Relaxed structures from a DFT study of As on Sc's site in ScAl7N8 (Cm)

They can include metastable forms and reference structures, such as a clean host or a free molecule. Learned potentials proposed many of the starting structures, and made any amorphous part.

A periodic cell (Al56AsN64Sc7, charge -2), relaxed in r2SCAN:
128
Lattice="-10.0372 -6.3218 -0.0035 10.0372 -6.3218 0.0035 0.0141 -6.3218 10.9645" pbc="T T T"
N 2.026 -9.459 0.017
Al -5.228 -6.329 0.024
N -3.079 -6.343 0.016
Al 4.991 -6.325 0.047
N 6.897 -6.346 0.029
N 1.964 -3.151 0.019
Al -0.015 -3.127 0.069
Al -2.533 -11.105 0.937
Al 2.649 -11.051 0.928
Al -7.455 -7.887 0.933
Al -2.495 -7.938 0.925
Al -2.503 -4.747 0.934
Al 2.509 -4.745 0.945
N -0.69 -11.019 0.995
N -0.59 -8.067 0.964
N -5.533 -7.907 1.039
Al 2.53 -7.878 0.95
Al 7.579 -7.921 0.953
N 4.4 -7.798 1.018
N 4.389 -4.84 1.005
N -5.497 -4.742 1.039
N -0.599 -4.702 0.992
N -0.691 -1.81 1.089
Al 0.015 -11.104 2.715
N 1.934 -11.06 2.72
Al 0.009 -7.955 2.724
N -8.097 -7.912 2.741
Al 0.014 -1.612 2.718
N -3.119 -11.091 2.766
Al -4.957 -7.899 2.765
N -3.054 -7.897 2.773
N 1.92 -7.925 2.761
Al 5.03 -7.888 2.764
N 6.92 -7.895 2.788
N -3.049 -4.762 2.785
Al 5.016 -4.762 2.758
Al -4.945 -4.746 2.775
Al 0.008 -4.732 2.753
N 1.922 -4.727 2.762
N -0.626 -9.529 3.527
N -5.634 -6.322 3.543
Al 2.512 -12.648 3.617
Al -7.469 -9.473 3.646
Al -2.506 -9.504 3.629
Al 7.552 -9.48 3.649
Al 2.481 -6.326 3.642
N 4.362 -6.324 3.56
N -0.607 -3.187 3.606
Al -2.446 -12.657 3.652
N -0.53 -12.66 3.671
N -5.547 -9.483 3.673
Al 2.562 -9.495 3.651
N 4.48 -9.489 3.684
N -0.51 -6.351 3.682
Al -2.42 -6.332 3.67
Sc 0.003 -15.821 5.526
N -2.951 -12.644 5.482
Al 0.034 -12.642 5.496
N 1.99 -12.638 5.485
Sc 5.018 -12.635 5.484
N -7.963 -9.473 5.47
Al -4.975 -9.474 5.497
N -3.016 -9.476 5.494
Sc -0.028 -9.469 5.474
N 2.044 -9.482 5.479
Al 5.052 -9.489 5.513
N 7.007 -9.493 5.514
N -2.945 -6.32 5.494
Al 0.031 -6.317 5.546
N 1.985 -6.32 5.501
Sc 5.014 -6.329 5.482
Al -2.458 -14.211 6.424
Al 2.548 -14.232 6.421
Al -2.455 -11.079 6.422
Al -7.465 -11.039 6.403
N -5.581 -10.957 6.437
Al 2.534 -11.044 6.427
Al -2.465 -7.883 6.446
Al 2.538 -7.916 6.433
N -0.581 -14.114 6.46
N -0.572 -11.15 6.461
Al 7.589 -11.084 6.464
N 4.417 -10.97 6.472
N -5.604 -7.988 6.458
N 4.421 -8.009 6.455
N -0.584 -7.807 6.51
N -0.569 -4.845 6.535
N -3.075 -14.251 8.22
Al 0.011 -14.184 8.223
N 1.93 -14.204 8.231
N -8.051 -11.067 8.192
Al 0.012 -11.07 8.238
N 1.925 -11.066 8.238
Al -4.953 -11.028 8.194
N -3.055 -11.033 8.22
Al 5.021 -11.039 8.234
Al -5.005 -7.919 8.223
N -3.109 -7.921 8.237
N 1.927 -7.859 8.249
Al 5.068 -7.931 8.202
N 6.92 -11.053 8.253
Al 0.013 -7.872 8.293
Al 0.07 -17.404 8.353
N -5.446 -12.638 9.02
N -0.653 -12.629 9.015
N -5.641 -9.486 9.003
N 4.367 -9.469 9.013
N -0.737 -6.328 9.043
Al -2.446 -15.807 9.135
N -0.553 -15.753 9.109
Al 2.519 -15.808 9.118
Al -7.36 -12.615 9.099
Al -2.555 -12.645 9.137
Al 2.554 -12.638 9.141
N 4.467 -12.644 9.146
Al -2.437 -9.478 9.146
Al 2.485 -9.461 9.135
Al 7.457 -12.655 9.168
N -0.524 -9.483 9.156
As 0.278 -18.547 10.704
Al 0.068 -15.928 10.93
N -7.29 -12.64 10.94
N -2.965 -9.497 10.945
N -2.964 -15.84 10.953
Sc 5.029 -15.763 10.954
Sc -0.035 -12.687 10.957
N 2.051 -12.638 10.963
Sc 5.015 -9.514 10.953

A periodic cell (Al56AsN64Sc7, charge -1, atomic moments summing to 0.6 μB), relaxed in r2SCAN:
128
Lattice="-10.0372 -6.3218 -0.0035 10.0372 -6.3218 0.0035 0.0141 -6.3218 10.9645" pbc="T T T"
Al 0.013 -9.534 0.045
N 1.979 -9.493 0.02
Al -5.244 -6.311 0.028
N -3.041 -6.313 0.02
Sc -0.057 -6.31 0.003
N 2.033 -6.322 0.002
Al 4.991 -6.315 0.043
N 6.905 -6.311 0.024
N 1.994 -3.156 0.021
Al -2.451 -11.075 0.933
Al -7.386 -7.903 0.936
Al -2.493 -7.906 0.936
Al 2.52 -7.893 0.946
Al 7.503 -7.871 0.938
Al 2.527 -4.752 0.948
Al -2.497 -4.721 0.934
Al 2.627 -11.055 0.955
N -0.615 -10.993 0.992
N -0.588 -8.004 0.989
N -5.495 -7.901 1.035
N 4.4 -7.801 1.005
N 4.4 -4.836 1.006
N -5.503 -4.728 1.042
N -0.589 -4.597 0.979
N -0.666 -1.596 0.959
Al -4.998 -11.077 2.75
Al 0.038 -11.06 2.708
N 1.954 -11.051 2.747
Al -10.007 -7.875 2.718
N -8.096 -7.905 2.722
Al 0.022 -7.925 2.747
Al 0.021 -4.703 2.736
N -3.093 -11.077 2.758
Al -4.94 -7.897 2.774
N -3.043 -7.887 2.781
N 1.932 -7.917 2.764
Al 5.027 -7.881 2.758
N 6.936 -7.879 2.764
N -3.044 -4.75 2.779
Al -4.944 -4.742 2.775
N 1.928 -4.72 2.762
N -5.626 -6.322 3.541
N -0.618 -3.121 3.52
Al 2.525 -12.639 3.624
Al -2.489 -9.492 3.637
N -0.608 -9.494 3.552
Al 7.537 -9.467 3.637
Al 2.496 -6.317 3.644
N 4.379 -6.317 3.557
Al -2.439 -12.635 3.653
N -0.521 -12.636 3.662
Al -7.463 -9.474 3.65
N -5.543 -9.481 3.677
Al 2.579 -9.487 3.659
N 4.499 -9.478 3.683
Al -2.418 -6.319 3.67
N -0.505 -6.31 3.674
Sc -5.017 -12.639 5.482
N -2.941 -12.643 5.481
Al 0.046 -12.645 5.498
N 1.998 -12.646 5.488
Sc 5.016 -12.647 5.484
N -7.987 -9.484 5.476
Al -4.976 -9.48 5.508
N -3.016 -9.48 5.501
Sc -0.004 -9.471 5.491
N 2.066 -9.484 5.481
Al 5.068 -9.485 5.51
N 7.029 -9.486 5.5
N -2.945 -6.323 5.493
Al 0.042 -6.325 5.532
N 1.991 -6.322 5.504
Sc -0.02 -3.175 5.475
Al -2.447 -14.207 6.425
Al 2.544 -14.242 6.426
Al -2.447 -11.078 6.426
Al 7.573 -11.082 6.446
Al -7.488 -11.048 6.431
Al 2.552 -11.048 6.425
Al -2.457 -7.885 6.446
Al 2.569 -7.921 6.421
N -0.562 -14.136 6.461
N -0.566 -11.161 6.461
N -5.604 -10.958 6.456
N 4.437 -10.971 6.467
N -5.609 -7.997 6.465
N 4.453 -8.005 6.454
N -0.573 -7.8 6.513
N -0.58 -4.845 6.507
N -3.047 -14.255 8.227
Al 0.027 -14.213 8.235
N 1.937 -14.219 8.239
N -8.106 -11.103 8.249
Al 0.027 -11.091 8.228
N 1.94 -11.074 8.237
Al -4.955 -11.036 8.203
N -3.055 -11.035 8.226
Al 5.033 -11.041 8.23
N 6.937 -11.046 8.244
Al -5.01 -7.927 8.227
N -3.104 -7.915 8.243
N 1.965 -7.882 8.224
Al 5.09 -7.933 8.207
Al -10.013 -11.091 8.272
Al 0.056 -7.884 8.291
N -0.634 -12.65 9.019
N -5.445 -12.646 9.034
N -5.656 -9.497 9.011
N 4.396 -9.474 9.019
Al -2.425 -15.811 9.143
N -0.513 -15.811 9.148
Al 2.501 -15.822 9.132
Al -7.359 -12.656 9.114
Al -2.539 -12.644 9.141
Al 2.559 -12.646 9.143
N 4.476 -12.644 9.145
Al -2.433 -9.477 9.136
N -0.527 -9.499 9.129
Al 2.518 -9.472 9.126
N -0.723 -6.326 9.082
Al 7.446 -12.638 9.16
As 0.21 -6.624 10.762
Sc 5.037 -15.767 10.95
N -2.927 -15.816 10.957
N -7.302 -12.627 10.96
N -2.939 -9.456 10.957
Sc 5.056 -9.52 10.955
Al 0.053 -9.424 10.963

A periodic cell (Al56AsN64Sc7, charge +1, atomic moments summing to 0.7 μB), relaxed in r2SCAN:
128
Lattice="-10.0372 -6.3218 -0.0035 10.0372 -6.3218 0.0035 0.0141 -6.3218 10.9645" pbc="T T T"
N -2.935 -9.501 0.004
Al 0.044 -9.498 0.006
N 1.982 -9.495 0.021
N -7.989 -6.322 0.027
Al -4.964 -6.322 0.032
N -3.015 -6.321 0.02
Sc -0.02 -6.322 0.012
N 2.052 -6.322 0
Al 5.014 -6.322 0.027
N 6.958 -6.322 0.01
Sc -5.014 -3.159 -0.002
Sc 5.023 -3.163 0.001
N -2.935 -3.142 0.004
Al 0.045 -3.146 0.006
N 1.982 -3.149 0.021
Al -2.497 -11.081 0.933
N -0.556 -11.087 0.942
Al -2.459 -7.928 0.948
Al 2.541 -7.888 0.949
Al 7.541 -7.884 0.936
Al 2.541 -4.756 0.95
Al -2.458 -4.715 0.948
N -0.555 -1.556 0.941
Al 2.569 -11.054 0.97
N -0.575 -8.032 0.982
Al -7.467 -7.911 0.967
N -5.597 -7.806 0.985
N 4.423 -7.815 0.99
N -5.598 -4.837 0.985
N 4.423 -4.828 0.99
N -0.574 -4.611 0.983
N -3.076 -11.084 2.744
Al 0.036 -7.93 2.745
Al 5.045 -7.882 2.749
N 6.962 -7.882 2.748
Al 5.045 -4.762 2.749
Al 0.037 -4.714 2.745
Al 0.047 -11.07 2.762
N 1.943 -11.05 2.761
Al -9.99 -7.895 2.758
N -8.093 -7.915 2.757
Al -4.98 -7.883 2.751
N -3.073 -7.892 2.754
N 1.94 -7.919 2.76
Al -4.98 -4.76 2.751
N -3.073 -4.752 2.753
N 1.94 -4.725 2.76
N -0.626 -9.506 3.516
N -5.639 -6.322 3.544
N 4.391 -6.322 3.547
N -0.625 -3.137 3.516
Al -2.512 -9.49 3.634
Al 7.526 -9.476 3.637
Al 2.507 -6.322 3.644
Al -2.44 -12.644 3.66
N -0.52 -12.644 3.666
Al 2.52 -12.644 3.65
Al -7.454 -9.488 3.665
N -5.536 -9.483 3.66
Al 2.583 -9.478 3.668
N 4.501 -9.482 3.664
Al -2.437 -6.322 3.656
N -0.518 -6.322 3.654
N -2.948 -12.644 5.481
Al 0.042 -12.644 5.519
N 1.993 -12.644 5.501
Sc 5.016 -12.644 5.486
N -7.979 -9.484 5.483
Al -4.977 -9.485 5.51
N -3.019 -9.485 5.495
Sc -0.016 -9.479 5.47
N 2.058 -9.482 5.486
Al 5.06 -9.481 5.513
N 7.018 -9.481 5.498
Sc 10.021 -9.487 5.473
N -2.947 -6.322 5.479
Al 0.042 -6.322 5.509
N 1.992 -6.322 5.501
Sc 5.015 -6.322 5.484
Al -2.459 -14.208 6.428
Al 2.556 -14.241 6.43
Al -2.459 -11.08 6.429
Al 7.574 -11.08 6.43
Al -7.482 -11.049 6.426
Al 2.556 -11.046 6.43
Al -2.463 -7.886 6.427
Al 2.555 -7.917 6.429
N -0.573 -14.136 6.472
N -0.573 -11.152 6.472
N -5.598 -10.97 6.475
N 4.44 -10.966 6.472
N -5.597 -8 6.468
N 4.44 -7.996 6.477
N -0.577 -7.803 6.481
N -0.577 -4.841 6.481
Al -4.98 -14.243 8.232
N -3.071 -14.239 8.242
Al 0.04 -14.206 8.232
N 1.945 -14.215 8.243
Al -9.995 -11.067 8.226
N -8.095 -11.084 8.247
Al 0.04 -11.081 8.232
N 1.946 -11.073 8.243
Al -4.98 -11.043 8.232
N -3.071 -11.048 8.243
Al 5.046 -11.042 8.231
N 6.958 -11.049 8.241
Al -4.991 -7.923 8.227
N -3.079 -7.917 8.237
Al 0.042 -7.899 8.229
N 1.943 -7.882 8.25
N -0.61 -12.644 9.036
N -5.638 -9.484 9.033
N 4.399 -9.481 9.036
Al -2.43 -15.808 9.137
N -0.513 -15.811 9.145
Al 2.52 -15.806 9.126
Al -7.441 -12.644 9.125
Al -2.495 -12.644 9.121
Al 2.581 -12.644 9.139
N 4.497 -12.643 9.142
Al 7.482 -12.644 9.134
Al -2.43 -9.479 9.136
N -0.512 -9.476 9.145
Al 2.52 -9.482 9.126
N -0.643 -6.323 9.056
N -5.535 -12.644 9.157
As -9.971 -12.644 10.936

A periodic cell (Al28AsN32Sc3), relaxed in r2SCAN:
64
Lattice="-5.0116 6.3218 5.4805 5.0116 6.3218 -5.4805 -5.0257 6.3218 -5.484" pbc="T T T"
Al 0.024 11.052 -8.205
N -0.646 9.486 -7.432
Al -2.527 9.48 -7.333
Al -2.45 12.643 -7.309
N -0.532 12.644 -7.31
Al -2.528 15.806 -7.333
N -2.861 6.321 -5.464
Al 0.008 6.321 -5.46
Al -4.994 9.468 -5.47
N -3.046 9.473 -5.473
Sc 0.003 9.472 -5.504
N 2.076 9.472 -5.488
N -2.964 12.644 -5.488
Al -4.994 15.818 -5.471
N -3.046 15.814 -5.472
Al -2.474 11.073 -4.55
Al -2.474 14.214 -4.55
N -0.575 7.816 -4.491
Al -2.453 7.9 -4.527
Al 2.534 7.897 -4.546
N -5.606 7.966 -4.487
N -5.612 10.954 -4.511
N -0.589 11.139 -4.536
N -5.611 14.332 -4.511
N -5.606 17.319 -4.486
Al -5 11.035 -2.751
Al 0.014 11.081 -2.768
Al -5 14.251 -2.751
N -3.082 4.727 -2.724
Al 0.031 4.758 -2.731
N 1.937 4.759 -2.727
Al -4.987 7.913 -2.725
N -3.081 7.916 -2.725
Al 0.031 7.884 -2.731
N 1.937 7.884 -2.727
N -3.102 11.035 -2.743
N -3.102 14.252 -2.743
N -0.709 12.644 -2.094
N -5.659 9.479 -1.952
N -0.627 6.321 -1.936
Al -2.547 12.643 -1.874
Al -2.44 3.155 -1.835
N -0.525 3.152 -1.833
Al -2.509 6.321 -1.846
Al -2.44 9.488 -1.835
N -0.524 9.491 -1.833
Al -7.453 12.644 -1.84
N -5.539 12.643 -1.842
Al -4.988 6.322 0.014
N -3.03 6.322 0.011
Sc -0.012 6.321 0.001
Sc -5.009 9.494 -0.023
N -2.935 9.493 -0.008
N -3.056 12.643 -0.002
Al -2.467 4.721 0.937
N -5.601 7.826 0.944
Al -2.467 7.922 0.937
Al -2.478 11.067 0.934
Al -7.465 11.065 0.954
N -5.587 11.149 0.99
N -3.084 4.76 2.75
Al -4.997 7.885 2.712
N -3.084 7.883 2.75
As -4.979 6.321 5.437

A periodic cell (Al28AsN32Sc3, charge +2), relaxed in HSE06:
64
Lattice="-5.0116 6.3218 5.4805 5.0116 6.3218 -5.4805 -5.0257 6.3218 -5.484" pbc="T T T"
Al 0.042 11.088 -8.202
N -0.622 9.524 -7.455
Al -2.509 9.5 -7.34
Al -2.458 12.643 -7.303
N -0.533 12.644 -7.289
Al -2.508 15.787 -7.34
As -4.976 6.321 -5.48
N -3.153 6.322 -5.477
Al 0.015 6.322 -5.468
N 1.936 6.321 -5.469
Al -4.96 9.483 -5.499
N -3.027 9.486 -5.474
Sc -0.029 9.5 -5.49
N 2.056 9.459 -5.472
N -2.98 12.643 -5.482
Al -4.96 15.804 -5.499
N -3.026 15.8 -5.474
N -5.542 7.802 -4.614
Al 2.508 7.882 -4.562
N -5.543 17.484 -4.613
N -0.622 7.805 -4.524
Al -2.486 7.927 -4.52
N -5.596 10.918 -4.501
Al -2.473 11.092 -4.529
Al -2.473 14.194 -4.529
N -5.596 14.369 -4.501
N -0.581 11.169 -4.442
Al 0.027 4.77 -2.752
N 1.95 4.761 -2.751
Al 0.028 7.873 -2.752
N 1.95 7.883 -2.752
N -3.08 4.731 -2.728
Al -4.969 7.877 -2.722
N -3.08 7.912 -2.727
Al -4.983 11.03 -2.738
Al 0.055 11.046 -2.706
N -3.063 11.064 -2.709
N -3.063 14.222 -2.71
Al -4.984 14.257 -2.737
N -5.632 9.441 -1.974
N -0.609 6.321 -1.93
Al -7.472 12.643 -1.872
Al -2.441 3.159 -1.82
N -0.523 3.169 -1.827
Al -2.494 6.321 -1.835
Al -2.44 9.484 -1.82
N -0.522 9.474 -1.827
N -5.573 12.643 -1.824
Al -2.547 12.643 -1.803
N -0.549 12.643 -1.705
N -3.007 6.322 0.025
Sc -0.027 6.322 0.016
Sc -5.04 9.464 -0.009
N -2.955 9.505 0.008
Al -4.966 6.321 0.052
Al -2.459 4.71 0.943
Al -2.459 7.933 0.944
Al -2.505 11.083 0.919
N -5.593 7.796 1.037
Al -7.498 11.039 0.959
N -5.634 11.16 0.955
N -3.067 4.749 2.764
Al -4.957 7.919 2.774
N -3.068 7.893 2.765

A periodic cell (Al28AsN32Sc3, charge +1, net moment 1 μB), relaxed in HSE06:
64
Lattice="-5.0116 6.3218 5.4805 5.0116 6.3218 -5.4805 -5.0257 6.3218 -5.484" pbc="T T T"
Al 0.036 11.072 -8.19
N -0.626 9.508 -7.422
Al -2.513 9.492 -7.318
Al -2.45 12.645 -7.289
N -0.528 12.645 -7.281
N -3.004 6.323 -5.451
N 1.952 6.323 -5.459
Al -4.975 9.474 -5.465
N -3.033 9.48 -5.455
Sc -0.012 9.488 -5.477
N 2.064 9.467 -5.463
Sc -5.041 12.645 -5.458
N -2.971 12.645 -5.468
Al -4.975 15.815 -5.464
N -3.033 15.809 -5.455
Al 0.017 6.323 -5.445
N -0.593 7.814 -4.492
N -5.573 7.888 -4.53
Al -2.467 7.912 -4.508
Al 2.525 7.892 -4.536
N -5.599 10.941 -4.49
Al -2.471 11.085 -4.522
N -0.582 11.154 -4.469
Al -2.471 14.205 -4.522
N -5.599 14.349 -4.489
N -5.573 17.402 -4.53
N -3.076 4.73 -2.709
Al 0.032 4.767 -2.725
N 1.946 4.76 -2.722
Al -4.975 7.895 -2.71
N -3.076 7.916 -2.709
Al 0.032 7.879 -2.724
N 1.946 7.885 -2.722
Al -4.99 11.034 -2.726
N -3.079 11.051 -2.709
Al 0.04 11.065 -2.718
N -3.079 14.238 -2.709
Al -4.99 14.256 -2.726
N -0.615 6.323 -1.913
N -5.637 9.459 -1.942
N -0.626 12.645 -1.877
Al -2.435 3.158 -1.809
N -0.517 3.162 -1.812
Al -2.499 6.323 -1.822
Al -7.524 9.476 -1.837
Al -2.434 9.488 -1.809
N -0.516 9.484 -1.811
Al -7.46 12.645 -1.833
N -5.552 12.645 -1.814
Al -2.547 12.645 -1.82
N -3.017 6.323 0.036
Sc -5.024 9.479 0.003
N -2.948 9.5 0.018
As -9.993 12.645 -0.007
Al -4.976 6.323 0.053
Al -2.487 11.075 0.945
Al -2.46 4.717 0.958
N -5.593 7.813 1.011
Al -2.46 7.929 0.958
Al -7.479 11.056 0.973
N -5.605 11.154 0.989
N -3.07 4.755 2.776
Al -4.972 7.903 2.763
N -3.07 7.89 2.775

A periodic cell (Al28AsN32Sc3), relaxed in HSE06:
64
Lattice="-5.0116 6.3218 5.4805 5.0116 6.3218 -5.4805 -5.0257 6.3218 -5.484" pbc="T T T"
Al 0.004 11.084 -8.237
N -0.633 9.512 -7.449
Al -2.518 9.476 -7.316
Al -2.45 12.645 -7.273
N -0.528 12.645 -7.274
As -4.992 6.323 -5.48
N 1.813 6.323 -5.455
Al -4.999 9.426 -5.457
N -3.038 9.458 -5.451
Sc -0.005 9.54 -5.489
N 2.05 9.489 -5.475
N -2.987 12.645 -5.456
N -3.038 15.832 -5.45
Al -4.999 15.863 -5.457
Al -0.232 6.323 -5.446
Sc -5.06 12.645 -5.444
N -5.692 7.831 -4.568
N -5.692 17.458 -4.568
Al -2.368 7.894 -4.525
Al 2.413 7.87 -4.549
N -5.604 10.913 -4.512
Al -2.479 11.076 -4.518
Al -2.479 14.214 -4.518
N -5.605 14.377 -4.512
N -0.48 7.934 -4.428
N -0.591 11.182 -4.439
Al -5.007 7.884 -2.757
Al -4.97 11.016 -2.761
Al -4.97 14.273 -2.761
N -3.092 4.741 -2.744
Al 0.056 4.743 -2.681
N 1.953 4.759 -2.686
N -3.092 7.905 -2.745
Al 0.056 7.902 -2.681
N 1.953 7.887 -2.686
N -3.071 11.031 -2.716
Al 0.01 11.092 -2.676
N -3.071 14.259 -2.716
N -5.645 9.455 -1.968
N -5.46 12.645 -1.965
N -0.62 6.323 -1.905
N -0.528 3.146 -1.789
Al -2.443 3.173 -1.818
Al -2.51 6.323 -1.843
Al -7.529 9.492 -1.835
Al -2.444 9.473 -1.819
N -0.528 9.499 -1.789
Al -7.369 12.645 -1.842
Al -2.646 12.645 -1.78
N -0.714 12.644 -1.745
N -3.013 6.322 0.031
Sc -5.017 9.428 -0.008
N -2.961 9.478 0.005
N -7.268 12.645 -0.006
Al -4.972 6.323 0.061
Al -2.599 11.098 0.932
Al -2.465 4.713 0.964
N -5.603 7.786 1.042
Al -2.466 7.932 0.964
Al -7.379 11.074 0.956
N -5.491 11.034 1.052
N -3.089 4.771 2.78
Al -5.002 7.875 2.804
N -3.089 7.875 2.78

A periodic cell (Al28AsN32Sc3, charge -1, net moment 1 μB), relaxed in HSE06:
64
Lattice="-5.0116 6.3218 5.4805 5.0116 6.3218 -5.4805 -5.0257 6.3218 -5.484" pbc="T T T"
Al -0.011 11.094 -8.232
N -0.64 9.515 -7.436
Al -2.523 9.483 -7.302
Al -2.445 12.654 -7.272
N -0.528 12.656 -7.263
As -4.863 18.671 -5.643
N -2.288 6.347 -5.482
Sc 0 9.533 -5.481
N 2.049 9.503 -5.487
N -2.972 12.647 -5.451
Sc -5.044 12.663 -5.457
Al -4.983 15.89 -5.468
Al -0.229 6.346 -5.437
N 1.818 6.342 -5.445
Al -5.01 9.417 -5.429
N -3.034 9.479 -5.446
N -3.01 15.811 -5.444
Al -2.4 7.912 -4.517
Al 2.506 7.887 -4.543
N -5.676 7.965 -4.49
N -5.593 10.962 -4.517
Al -2.469 11.079 -4.51
Al -2.468 14.21 -4.511
N -5.603 14.379 -4.517
N -5.736 17.389 -4.515
N -0.505 7.938 -4.423
N -0.581 11.172 -4.439
N -3.1 4.75 -2.752
Al -5.013 7.908 -2.773
Al -4.976 11.03 -2.758
Al -4.979 14.285 -2.764
Al 0.046 4.748 -2.675
N 1.938 4.764 -2.672
N -3.091 7.917 -2.728
Al 0.052 7.903 -2.688
N 1.947 7.892 -2.678
N -3.08 11.039 -2.712
Al 0.03 11.086 -2.656
N -3.083 14.268 -2.718
N -0.63 6.325 -1.911
N -5.636 9.487 -1.933
N -5.465 12.66 -1.949
Al -2.447 3.18 -1.821
N -0.533 3.155 -1.789
Al -2.518 6.334 -1.845
Al -7.516 9.494 -1.835
Al -2.452 9.479 -1.81
N -0.544 9.482 -1.796
Al -7.372 12.64 -1.844
N -0.742 12.641 -1.828
Al -2.643 12.656 -1.775
N -3.016 6.333 0.028
Sc -5.027 9.439 0.009
N -2.977 9.487 0.012
Al -4.973 6.322 0.067
Al -2.449 4.72 0.946
Al -7.391 11.078 0.944
Al -2.603 11.11 0.945
N -5.597 7.786 1.048
Al -2.463 7.941 0.961
N -5.503 11.06 1.056
N -3.062 4.764 2.753
Al -5.01 7.875 2.817
N -3.09 7.878 2.784

A periodic cell (Al28AsN32Sc3, charge -2), relaxed in HSE06:
64
Lattice="-5.0116 6.3218 5.4805 5.0116 6.3218 -5.4805 -5.0257 6.3218 -5.484" pbc="T T T"
Al -0.021 11.04 -8.266
N -0.613 9.452 -7.39
Al -2.491 9.48 -7.334
Al -2.446 12.637 -7.285
N -0.532 12.629 -7.265
Al -2.527 15.811 -7.314
As -4.779 6.753 -5.71
Al -0.226 6.31 -5.462
N 1.817 6.3 -5.457
Al -4.964 9.343 -5.514
N -2.974 9.516 -5.457
Sc -0.019 9.536 -5.464
N 2.026 9.48 -5.487
N -2.96 12.657 -5.46
N -3.039 15.818 -5.46
Al -5.03 15.861 -5.425
Al -2.38 7.911 -4.566
N -5.76 7.936 -4.489
Al 2.416 7.855 -4.544
N -5.595 10.894 -4.545
Al -2.455 11.097 -4.52
Al -2.462 14.221 -4.515
N -5.585 14.276 -4.542
N -0.493 7.907 -4.432
N -0.578 11.195 -4.434
N -5.757 17.161 -4.411
N -3.108 4.74 -2.751
Al -5.035 7.869 -2.768
N -3.107 7.901 -2.778
Al -4.98 10.995 -2.791
Al -4.98 14.25 -2.777
Al 0.028 4.758 -2.712
N 1.917 4.763 -2.674
Al 0.036 7.905 -2.683
N 1.925 7.885 -2.676
N -3.086 11.025 -2.734
Al 0.001 11.107 -2.659
N -3.086 14.253 -2.724
N -5.657 9.454 -1.961
N -5.461 12.618 -1.973
Al -2.533 6.317 -1.866
N -0.649 6.333 -1.93
Al -7.364 12.663 -1.882
N -0.744 12.651 -1.876
Al -2.467 3.179 -1.831
N -0.574 3.203 -1.83
Al -2.456 9.469 -1.841
N -0.54 9.493 -1.801
Al -2.623 12.633 -1.784
N -3.021 6.307 0.008
Sc -0.005 6.276 -0.003
Sc -5.032 9.445 -0.005
N -2.994 9.448 -0.045
N -7.292 12.649 -0.042
Al -4.975 6.336 0.068
Al -2.452 4.697 0.938
Al -2.441 7.928 0.913
Al -7.449 11.087 0.932
Al -2.509 11.057 0.934
N -5.587 7.81 1.043
N -5.543 11.054 1.035
N -3.038 7.897 2.71
N -3.084 4.77 2.765
Al -4.966 7.892 2.862

A periodic cell (Al28AsN32Sc3, charge -3, net moment 1 μB), relaxed in HSE06:
64
Lattice="-5.0116 6.3218 5.4805 5.0116 6.3218 -5.4805 -5.0257 6.3218 -5.484" pbc="T T T"
Al -0.004 11.066 -8.298
N -0.608 9.464 -7.426
Al -2.484 9.494 -7.346
Al -2.45 12.646 -7.291
N -0.537 12.635 -7.275
Al -2.528 15.805 -7.321
Al -4.939 9.333 -5.482
Sc -0.077 9.507 -5.48
N 1.975 9.486 -5.5
N -2.928 9.571 -5.476
Sc -5.021 12.599 -5.483
N -2.952 12.669 -5.46
N -3.046 15.813 -5.462
Al -5.034 15.858 -5.442
As -4.599 6.818 -5.344
Al -2.479 7.876 -4.589
N -5.597 10.902 -4.551
N -5.592 14.277 -4.553
Al 2.376 7.865 -4.549
Al -2.429 11.117 -4.516
N -0.556 11.184 -4.467
Al -2.451 14.225 -4.516
N -0.548 7.875 -4.438
N -5.847 8.038 -4.421
N -5.772 17.142 -4.427
Al -5.015 7.877 -2.771
Al -4.98 10.999 -2.794
Al -4.973 14.255 -2.791
N -3.088 4.735 -2.743
Al 0.028 4.735 -2.695
N 1.916 4.772 -2.683
N -3.08 7.929 -2.716
Al 0.003 7.893 -2.695
N 1.889 7.882 -2.67
N -3.09 11.023 -2.739
Al 0.008 11.117 -2.674
N -3.083 14.261 -2.733
N -5.463 12.628 -2.007
N -0.743 12.622 -1.975
Al -2.529 6.324 -1.858
N -0.647 6.313 -1.919
N -5.658 9.469 -1.942
Al -7.374 12.641 -1.916
Al -2.463 3.167 -1.819
N -0.555 3.162 -1.805
Al -2.445 9.485 -1.83
N -0.535 9.492 -1.812
Al -2.567 12.635 -1.794
N -7.265 12.582 -0.103
N -3.02 6.31 0.012
Sc -5.024 9.451 -0.003
N -2.992 9.458 -0.035
Al -5.257 12.617 0.002
N -3.211 12.624 0.009
Al -4.971 6.332 0.055
Al -2.461 4.682 0.922
Al -2.447 7.932 0.917
Al -7.45 11.076 0.932
Al -2.514 11.07 0.924
N -5.579 7.813 1.023
N -5.543 11.044 1.055
N -3.077 4.748 2.737
N -3.049 7.897 2.721
Al -4.98 7.839 2.868
